Relaxed structures from a DFT study of gaseous WFCl3; name: trichlorofluorotungsten

They can include metastable forms and fragments. An ion may have rearranged or come apart. Learned potentials proposed many of the starting structures.

The neutral form of WFCl3 (3 Cl, 1 F and 1 W atoms, triplet), relaxed in ωB97X-D3(BJ):
5
pbc="F F F"
W 0.035 -0.145 0.008
F 0.475 -1.945 0.106
Cl 0.097 0.645 -2.097
Cl 1.426 1.159 1.202
Cl -2.033 0.286 0.781

The cation of WFCl3 (3 Cl, 1 F and 1 W atoms, charge +1, doublet), relaxed in ωB97X-D3(BJ):
5
pbc="F F F"
W 0 -0.011 -0.132
F 0.9 -0.275 -1.67
Cl 0.354 -1.782 1.079
Cl 0.893 1.745 0.79
Cl -2.147 0.322 -0.067

The anion of WFCl3 (3 Cl, 1 F and 1 W atoms, charge -1, quartet), relaxed in ωB97X-D3(BJ):
5
pbc="F F F"
W 0.064 -0.031 -0.015
F 1.757 -0.853 -0.412
Cl -2.025 0.975 0.463
Cl -0.437 -1.85 1.412
Cl 0.642 1.759 -1.449
